Relaxed structures: Fm-3m CaF2(111) on P6322 BaAl2O4(0001)

7 cells of CaF2(111) on 4 of BaAl2O4(0001), with [12-3] along [11-20]; the film is strained by +2.1% and +2.1% in the plane and −2.0% along its normal. The learned potential PET-MAD placed the film on the substrate, for up to three pairs of terminations. DFT then relaxed up to 6 Å on each side of the interface, with the rest of the substrate held and the rest of the film rigid, and the same atoms of each slab alone.

The interface (40 Al, 20 Ba, 42 Ca, 84 F and 80 O atoms), relaxed in r2SCAN+rVV10:
266
Lattice="10.3668 0 0 -5.1834 8.9779 0 0 0 53.76" pbc="T T F"
O 2.599 1.495 7.364
O 7.783 1.495 7.364
O 0.008 5.984 7.364
O 5.191 5.984 7.364
Ba 5.179 -0.001 7.623
Ba 10.362 -0.001 7.623
Ba 2.587 4.488 7.623
Ba 7.77 4.488 7.623
Al 2.592 1.497 9.094
Al 7.775 1.497 9.094
Al 0 5.986 9.094
Al 5.183 5.986 9.094
O 3.359 0.008 9.679
O 8.542 0.008 9.679
O 0.914 1.577 9.67
O 6.098 1.577 9.67
O 3.496 2.909 9.675
O 8.68 2.909 9.675
O 0.767 4.497 9.679
O 5.95 4.497 9.679
O -1.678 6.066 9.67
O 3.506 6.066 9.67
O 0.904 7.398 9.675
O 6.088 7.398 9.675
Al -0.001 2.993 10.153
Al 5.182 2.993 10.153
Al -2.593 7.482 10.153
Al 2.591 7.482 10.153
Ba -0.001 0.001 11.893
Ba 5.183 0.001 11.893
O 0 2.989 11.894
O 5.184 2.989 11.894
Ba -2.593 4.49 11.893
Ba 2.591 4.49 11.893
O -2.591 7.478 11.894
O 2.592 7.478 11.894
Al 0 2.993 13.634
Al 5.183 2.993 13.634
Al -2.592 7.482 13.634
Al 2.592 7.482 13.634
O 1.823 0 14.112
O 7.006 0 14.112
O -0.911 1.579 14.112
O 4.272 1.579 14.112
O 1.68 2.91 14.112
O 6.864 2.91 14.112
O -0.769 4.489 14.112
O 4.415 4.489 14.112
O -3.503 6.068 14.112
O 1.68 6.068 14.112
O -0.911 7.399 14.112
O 4.272 7.399 14.112
Al 2.592 1.496 14.589
Al 7.775 1.496 14.589
Al 0 5.985 14.589
Al 5.183 5.985 14.589
Ba 0 0 16.329
Ba 5.183 0 16.329
O 2.592 1.496 16.329
O 7.775 1.496 16.329
Ba -2.592 4.489 16.329
Ba 2.592 4.489 16.329
O 0 5.985 16.329
O 5.183 5.985 16.329
Al 2.592 1.496 18.068
Al 7.775 1.496 18.068
Al 0 5.985 18.068
Al 5.183 5.985 18.068
O 3.361 0 18.545
O 8.544 0 18.545
O 0.911 1.579 18.545
O 6.095 1.579 18.545
O -1.68 2.91 18.545
O 3.503 2.91 18.545
O 0.769 4.489 18.545
O 5.952 4.489 18.545
O -1.68 6.068 18.545
O 3.503 6.068 18.545
O -4.272 7.399 18.545
O 0.911 7.399 18.545
Al 0 2.993 19.023
Al 5.183 2.993 19.023
Al -2.592 7.482 19.023
Al 2.592 7.482 19.023
Ba 0 0 20.762
Ba 5.183 0 20.762
O 0 2.993 20.762
O 5.183 2.993 20.762
Ba -2.592 4.489 20.762
Ba 2.592 4.489 20.762
O -2.592 7.482 20.762
O 2.592 7.482 20.762
Al 0 2.993 22.501
Al 5.183 2.993 22.501
Al -2.592 7.482 22.501
Al 2.592 7.482 22.501
O 1.823 0 22.979
O 7.006 0 22.979
O -0.911 1.579 22.979
O 4.272 1.579 22.979
O 1.68 2.91 22.979
O 6.864 2.91 22.979
O -0.769 4.489 22.979
O 4.415 4.489 22.979
O -3.503 6.068 22.979
O 1.68 6.068 22.979
O -0.911 7.399 22.979
O 4.272 7.399 22.979
Al 2.602 1.5 23.472
Al 7.772 1.508 23.509
Al 0.006 5.951 23.47
Al 5.184 6.003 23.492
Ba 5.196 0.172 25.082
Ba -2.558 4.511 25.129
Ba 2.584 4.457 25.089
O 0.056 5.392 25.138
Ba 4.984 8.971 25.097
O 2.907 1.622 25.196
O 5.152 6.247 25.239
O 7.754 1.534 25.32
O 0.696 2.557 26.427
O 1.565 7.216 26.43
O -1.268 7.278 26.422
O 5.189 3.946 26.571
Al 0.115 6.249 26.63
Al 2.106 1.564 26.74
Al 5.268 5.675 26.9
O -3.622 8.918 26.982
Al 7.678 1.516 27.123
Al -2.648 7.562 27.395
O 6.794 6.112 27.607
O 5.999 1.429 27.668
Al 4.852 2.729 27.731
Al -0.181 3.347 27.668
Al 2.718 7.446 27.67
O 8.497 0.097 27.781
O 8.486 2.958 27.759
O 3.202 2.229 27.934
O 0.144 5.041 27.906
O 3.89 6.186 27.858
F -1.824 8.202 28.83
F 0.596 2.658 29.138
F 1.741 7.065 29.137
F 4.996 3.606 29.294
F 5.339 7.911 29.786
F -1.956 5.567 29.9
Ca 7.215 3.783 30.001
Ca 9.608 0.935 30.117
Ca 2.843 2.42 30.187
Ca 0.173 5.236 30.218
Ca 3.971 6.208 30.213
Ca 0.882 8.936 30.199
F 7.472 1.618 30.26
Ca -2.988 7.422 30.484
F 2.362 4.596 30.732
F 4.707 1.495 30.944
F -1.046 3.335 30.942
F 1.655 0.704 30.959
F 6.008 5.632 30.992
F -0.463 7.298 31.027
F 3.028 8.196 30.991
F 6.81 3.573 32.373
F 9.752 1.061 32.453
F 2.968 2.522 32.537
F 0.21 5.061 32.532
F 3.844 6.167 32.544
F 0.935 8.858 32.589
F -2.843 7.493 32.675
Ca 5.298 1.954 33.202
Ca -1.349 3.224 33.218
Ca 1.583 0.718 33.287
Ca 2.339 4.565 33.296
Ca 6.052 5.725 33.305
Ca -0.566 7.145 33.305
Ca 3.102 8.386 33.276
F 3.818 0.3 34.003
F 7.562 1.564 34.032
F 0.821 2.828 34.026
F 4.601 4.068 34.025
F -2.089 5.331 33.997
F 1.635 6.691 34.048
F 5.301 7.938 34.02
F 1.612 0.683 35.591
F 5.314 1.965 35.591
F -1.35 3.248 35.591
F 2.352 4.53 35.591
F 6.055 5.813 35.591
F -0.61 7.095 35.591
F 3.093 8.378 35.591
Ca 3.833 0.255 36.337
Ca 7.535 1.538 36.337
Ca 0.871 2.82 36.337
Ca 4.573 4.103 36.337
Ca -2.091 5.385 36.337
Ca 1.611 6.668 36.337
Ca 5.314 7.95 36.337
F -0.611 1.109 37.083
F 3.092 2.392 37.083
F 6.794 3.674 37.083
F 0.13 4.957 37.083
F 3.832 6.239 37.083
F -2.832 7.522 37.083
F 0.87 8.805 37.083
F 3.833 0.255 38.66
F 7.536 1.538 38.66
F 0.871 2.82 38.66
F 4.574 4.103 38.66
F -2.091 5.385 38.66
F 1.612 6.668 38.66
F 5.314 7.951 38.66
Ca -0.61 1.11 39.406
Ca 3.092 2.393 39.406
Ca 6.795 3.675 39.406
Ca 0.13 4.958 39.406
Ca 3.833 6.24 39.406
Ca -2.832 7.523 39.406
Ca 0.871 8.806 39.406
F 1.611 0.682 40.153
F 5.313 1.964 40.153
F -1.351 3.247 40.153
F 2.351 4.529 40.153
F 6.054 5.812 40.153
F -0.611 7.094 40.153
F 3.092 8.377 40.153
F -0.61 1.108 41.731
F 3.093 2.39 41.731
F 6.795 3.673 41.731
F 0.131 4.955 41.731
F 3.833 6.238 41.731
F -2.831 7.52 41.731
F 0.871 8.803 41.731
Ca 1.607 0.681 42.482
Ca 5.309 1.963 42.482
Ca -1.355 3.246 42.482
Ca 2.347 4.529 42.482
Ca 6.049 5.811 42.482
Ca -0.615 7.094 42.482
Ca 3.088 8.376 42.482
F 3.832 0.252 43.23
F 7.535 1.534 43.23
F 0.87 2.817 43.23
F 4.573 4.099 43.23
F -2.092 5.382 43.23
F 1.611 6.665 43.23
F 5.313 7.947 43.23
F 1.617 0.68 44.783
F 5.32 1.963 44.783
F -1.345 3.245 44.783
F 2.358 4.528 44.783
F 6.06 5.811 44.783
F -0.604 7.093 44.783
F 3.098 8.376 44.783
Ca 3.834 0.25 45.538
Ca 7.537 1.532 45.538
Ca 0.873 2.815 45.538
Ca 4.575 4.097 45.538
Ca -2.089 5.38 45.538
Ca 1.613 6.662 45.538
Ca 5.315 7.945 45.538
F -0.606 1.107 46.312
F 3.097 2.39 46.312
F 6.799 3.673 46.312
F 0.135 4.955 46.312
F 3.837 6.238 46.312
F -2.827 7.52 46.312
F 0.875 8.803 46.312

The strained slab of Fm-3m CaF2(111) alone (42 Ca and 84 F atoms), relaxed in r2SCAN+rVV10:
126
Lattice="10.3668 0 0 -5.1834 8.9779 0 0 0 30.24" pbc="T T F"
F 3.84 0.236 6.683
F 7.543 1.521 6.68
F 0.88 2.801 6.682
F 4.581 4.085 6.685
F -2.082 5.367 6.683
F 1.618 6.65 6.683
F 5.32 7.933 6.681
Ca -0.604 1.093 7.453
Ca 3.098 2.375 7.452
Ca 6.801 3.658 7.452
Ca 0.138 4.941 7.453
Ca 3.839 6.225 7.452
Ca -2.826 7.504 7.453
Ca 0.876 8.789 7.453
F 1.616 0.663 8.214
F 5.32 1.948 8.212
F -1.343 3.227 8.211
F 2.359 4.512 8.211
F 6.061 5.795 8.212
F -0.603 7.077 8.214
F 3.097 8.361 8.213
F -0.605 1.091 9.76
F 3.097 2.373 9.759
F 6.803 3.658 9.759
F 0.137 4.939 9.758
F 3.839 6.222 9.759
F -2.827 7.503 9.76
F 0.876 8.789 9.76
Ca 1.615 0.663 10.51
Ca 5.318 1.947 10.51
Ca -1.347 3.229 10.51
Ca 2.356 4.51 10.51
Ca 6.059 5.796 10.51
Ca -0.606 7.077 10.512
Ca 3.095 8.359 10.511
F 3.837 0.236 11.26
F 7.54 1.519 11.26
F 0.876 2.801 11.26
F 4.578 4.084 11.259
F -2.085 5.366 11.26
F 1.616 6.649 11.26
F 5.318 7.932 11.26
F 1.615 0.664 12.839
F 5.317 1.947 12.839
F -1.347 3.229 12.839
F 2.356 4.512 12.839
F 6.058 5.795 12.839
F -0.607 7.077 12.839
F 3.096 8.36 12.839
Ca 3.836 0.237 13.585
Ca 7.538 1.519 13.585
Ca 0.874 2.802 13.585
Ca 4.576 4.084 13.585
Ca -2.088 5.367 13.585
Ca 1.614 6.649 13.585
Ca 5.317 7.932 13.585
F -0.607 1.091 14.331
F 3.095 2.373 14.331
F 6.797 3.656 14.331
F 0.133 4.939 14.331
F 3.836 6.221 14.331
F -2.829 7.504 14.331
F 0.874 8.786 14.331
F 3.836 0.237 15.908
F 7.539 1.519 15.908
F 0.875 2.802 15.908
F 4.577 4.085 15.908
F -2.087 5.367 15.908
F 1.615 6.65 15.908
F 5.317 7.932 15.908
Ca -0.607 1.092 16.654
Ca 3.095 2.374 16.654
Ca 6.798 3.657 16.654
Ca 0.133 4.939 16.654
Ca 3.836 6.222 16.654
Ca -2.829 7.505 16.654
Ca 0.874 8.787 16.654
F 1.614 0.663 17.4
F 5.316 1.946 17.4
F -1.348 3.228 17.4
F 2.355 4.511 17.4
F 6.057 5.794 17.4
F -0.607 7.076 17.4
F 3.095 8.359 17.4
F -0.607 1.089 18.979
F 3.096 2.372 18.979
F 6.798 3.654 18.979
F 0.134 4.937 18.979
F 3.836 6.219 18.979
F -2.828 7.502 18.979
F 0.875 8.784 18.979
Ca 1.61 0.662 19.73
Ca 5.312 1.945 19.73
Ca -1.352 3.227 19.73
Ca 2.35 4.51 19.73
Ca 6.053 5.793 19.73
Ca -0.612 7.075 19.73
Ca 3.091 8.358 19.73
F 3.836 0.233 20.478
F 7.538 1.516 20.478
F 0.874 2.799 20.478
F 4.576 4.081 20.478
F -2.088 5.364 20.478
F 1.614 6.646 20.478
F 5.317 7.929 20.478
F 1.621 0.662 22.031
F 5.323 1.944 22.031
F -1.341 3.227 22.031
F 2.361 4.51 22.031
F 6.063 5.792 22.031
F -0.601 7.075 22.031
F 3.102 8.357 22.031
Ca 3.838 0.231 22.785
Ca 7.54 1.514 22.785
Ca 0.876 2.796 22.785
Ca 4.578 4.079 22.785
Ca -2.086 5.362 22.785
Ca 1.616 6.644 22.785
Ca 5.319 7.927 22.785
F -0.602 1.089 23.56
F 3.1 2.372 23.56
F 6.802 3.654 23.56
F 0.138 4.937 23.56
F 3.84 6.219 23.56
F -2.824 7.502 23.56
F 0.879 8.784 23.56

The interface (40 Al, 20 Ba, 42 Ca, 84 F and 80 O atoms), relaxed in r2SCAN+rVV10:
266
Lattice="10.3668 0 0 -5.1834 8.9779 0 0 0 53.76" pbc="T T F"
Al 2.585 1.495 7.352
Al 7.768 1.495 7.352
Al -0.007 5.984 7.352
Al 5.177 5.984 7.352
O 3.333 0.004 7.57
O 8.517 0.004 7.57
O 0.919 1.592 7.563
O 6.102 1.592 7.563
O 3.5 2.888 7.582
O 8.683 2.888 7.582
O 0.742 4.493 7.57
O 5.925 4.493 7.57
O -1.673 6.081 7.563
O 3.511 6.081 7.563
O 0.908 7.376 7.582
O 6.091 7.376 7.582
Al -0.005 2.991 8.003
Al 5.178 2.991 8.003
Al -2.597 7.48 8.003
Al 2.587 7.48 8.003
Ba 5.179 -0.001 9.736
Ba 10.362 -0.001 9.736
Ba 2.587 4.488 9.736
Ba 7.771 4.488 9.736
O 0.004 2.99 9.752
O 5.188 2.99 9.752
O -2.587 7.479 9.752
O 2.596 7.479 9.752
Al 0 2.993 11.491
Al 5.183 2.993 11.491
Al -2.592 7.482 11.491
Al 2.592 7.482 11.491
O 1.823 0 11.969
O 7.006 0 11.969
O -0.911 1.579 11.969
O 4.272 1.579 11.969
O 1.68 2.91 11.969
O 6.864 2.91 11.969
O -0.769 4.489 11.969
O 4.415 4.489 11.969
O -3.503 6.068 11.969
O 1.68 6.068 11.969
O -0.911 7.399 11.969
O 4.272 7.399 11.969
Al 2.592 1.496 12.446
Al 7.775 1.496 12.446
Al 0 5.985 12.446
Al 5.183 5.985 12.446
Ba 0 0 14.185
Ba 5.183 0 14.185
O 2.592 1.496 14.185
O 7.775 1.496 14.185
Ba -2.592 4.489 14.185
Ba 2.592 4.489 14.185
O 0 5.985 14.185
O 5.183 5.985 14.185
Al 2.592 1.496 15.924
Al 7.775 1.496 15.924
Al 0 5.985 15.924
Al 5.183 5.985 15.924
O 3.361 0 16.402
O 8.544 0 16.402
O 0.911 1.579 16.402
O 6.095 1.579 16.402
O -1.68 2.91 16.402
O 3.503 2.91 16.402
O 0.769 4.489 16.402
O 5.952 4.489 16.402
O -1.68 6.068 16.402
O 3.503 6.068 16.402
O -4.272 7.399 16.402
O 0.911 7.399 16.402
Al 0 2.993 16.879
Al 5.183 2.993 16.879
Al -2.592 7.482 16.879
Al 2.592 7.482 16.879
Ba 0 0 18.619
Ba 5.183 0 18.619
O 0 2.993 18.619
O 5.183 2.993 18.619
Ba -2.592 4.489 18.619
Ba 2.592 4.489 18.619
O -2.592 7.482 18.619
O 2.592 7.482 18.619
Al 0 2.993 20.358
Al 5.183 2.993 20.358
Al -2.592 7.482 20.358
Al 2.592 7.482 20.358
O 1.823 0 20.835
O 7.006 0 20.835
O -0.911 1.579 20.835
O 4.272 1.579 20.835
O 1.68 2.91 20.835
O 6.864 2.91 20.835
O -0.769 4.489 20.835
O 4.415 4.489 20.835
O -3.503 6.068 20.835
O 1.68 6.068 20.835
O -0.911 7.399 20.835
O 4.272 7.399 20.835
Al 2.592 1.496 21.313
Al 7.775 1.496 21.313
Al 0 5.985 21.313
Al 5.183 5.985 21.313
Ba 5.182 0.001 22.962
O 7.9 1.276 23.036
O 2.721 1.714 23.036
Ba 2.618 4.499 23.039
Ba 7.753 4.506 23.035
O -0.257 5.989 23.036
Ba 5.178 8.952 23.037
O 5.185 5.986 23.098
Al 2.64 1.502 24.759
Al 7.753 1.454 24.758
Al -0.029 6.028 24.759
Al 5.184 5.987 24.881
O 6.034 1.662 24.99
O 1.012 7.411 24.989
O -1.865 8.888 24.992
O 0.908 1.578 25.077
O -1.681 2.915 25.078
O 0.77 4.489 25.078
O 5.906 4.484 25.406
O 3.52 6.111 25.404
O -4.245 7.365 25.407
O 8.418 0.057 25.599
O 3.517 2.778 25.597
Al -0.001 2.994 25.605
O -1.569 6.152 25.603
Al 5.251 2.937 25.926
Al 2.507 7.451 25.925
Al -2.578 7.574 25.929
Ba 5.184 0.002 27.002
Ba 0.18 0.245 27.3
O 0 2.993 27.338
Ba 7.891 4.212 27.298
Ba 2.288 4.528 27.299
O 5.749 2.594 27.591
O 1.961 7.19 27.589
O -2.533 8.181 27.592
F 4.092 4.095 29.404
F -3.006 5.992 29.398
F 4.074 7.883 29.41
F 5.18 0.004 29.558
F 1.367 1.282 29.576
F 8.187 2.671 29.574
F 0.795 5.05 29.575
Ca 5.817 2.261 29.963
Ca 1.636 7.304 29.961
Ca -2.278 8.412 29.962
Ca 5.179 5.991 30.347
Ca 9.602 0.942 30.47
Ca 2.158 3.375 30.471
Ca -1.414 4.688 30.472
F 7.465 0.4 30.935
F 3.698 1.795 30.935
F -0.824 6.81 30.938
F 6.529 4.221 31.048
F 2.97 5.705 31.045
F -4.329 8.045 31.044
F -0.006 3.002 31.181
F 5.915 2.099 32.537
F 1.434 7.3 32.53
F -2.188 8.584 32.538
F 5.177 5.993 32.623
F 9.635 0.84 32.667
F 2.227 3.452 32.669
F -1.515 4.708 32.67
Ca 7.349 0.414 33.299
Ca 3.738 1.688 33.3
Ca -0.743 6.902 33.299
Ca -0.007 3.001 33.447
Ca 6.613 4.234 33.355
Ca 2.933 5.628 33.354
Ca -4.385 8.119 33.353
F 5.177 0.008 34.108
F 1.492 1.29 34.093
F 8.127 2.557 34.092
F 4.438 3.847 34.089
F 0.726 5.157 34.092
F -2.962 6.428 34.088
F 3.685 7.707 34.088
F 7.397 0.437 35.667
F 3.695 1.719 35.667
F -0.008 3.002 35.667
F 6.657 4.284 35.667
F 2.954 5.567 35.667
F -0.748 6.849 35.667
F -4.451 8.132 35.667
Ca 5.175 0.009 36.414
Ca 1.473 1.291 36.414
Ca 8.137 2.574 36.414
Ca 4.435 3.856 36.414
Ca 0.732 5.139 36.414
Ca -2.97 6.421 36.414
Ca 3.694 7.704 36.414
F 9.617 0.864 37.16
F 5.915 2.147 37.16
F 2.212 3.429 37.16
F -1.49 4.712 37.16
F 5.174 5.994 37.16
F 1.472 7.277 37.16
F -2.23 8.559 37.16
F 5.176 0.009 38.737
F 1.473 1.292 38.737
F 8.138 2.574 38.737
F 4.435 3.857 38.737
F 0.733 5.139 38.737
F -2.97 6.422 38.737
F 3.695 7.704 38.737
Ca 9.618 0.864 39.483
Ca 5.916 2.146 39.483
Ca 2.213 3.429 39.483
Ca -1.489 4.711 39.483
Ca 5.175 5.994 39.483
Ca 1.473 7.277 39.483
Ca -2.23 8.559 39.483
F 7.396 0.436 40.229
F 3.693 1.719 40.229
F -0.009 3.002 40.229
F 6.655 4.284 40.229
F 2.953 5.567 40.229
F -0.75 6.849 40.229
F -4.452 8.132 40.229
F 9.616 0.866 41.807
F 5.914 2.148 41.807
F 2.211 3.431 41.807
F -1.491 4.713 41.807
F 5.173 5.996 41.807
F 1.471 7.278 41.807
F -2.232 8.561 41.807
Ca 7.393 0.433 42.558
Ca 3.69 1.716 42.558
Ca -0.012 2.998 42.558
Ca 6.652 4.281 42.558
Ca 2.95 5.563 42.558
Ca -0.753 6.846 42.558
Ca -4.455 8.129 42.558
F 5.172 0.01 43.307
F 1.47 1.293 43.307
F 8.134 2.575 43.307
F 4.432 3.858 43.307
F 0.729 5.14 43.307
F -2.973 6.423 43.307
F 3.691 7.705 43.307
F 7.398 0.443 44.859
F 3.695 1.725 44.859
F -0.007 3.008 44.859
F 6.657 4.29 44.859
F 2.955 5.573 44.859
F -0.748 6.856 44.859
F -4.45 8.138 44.859
Ca 5.172 0.013 45.614
Ca 1.469 1.296 45.614
Ca 8.133 2.578 45.614
Ca 4.431 3.861 45.614
Ca 0.729 5.143 45.614
Ca -2.974 6.426 45.614
Ca 3.691 7.708 45.614
F 9.618 0.869 46.388
F 5.916 2.152 46.388
F 2.213 3.434 46.388
F -1.489 4.717 46.388
F 5.175 5.999 46.388
F 1.473 7.282 46.388
F -2.23 8.565 46.388
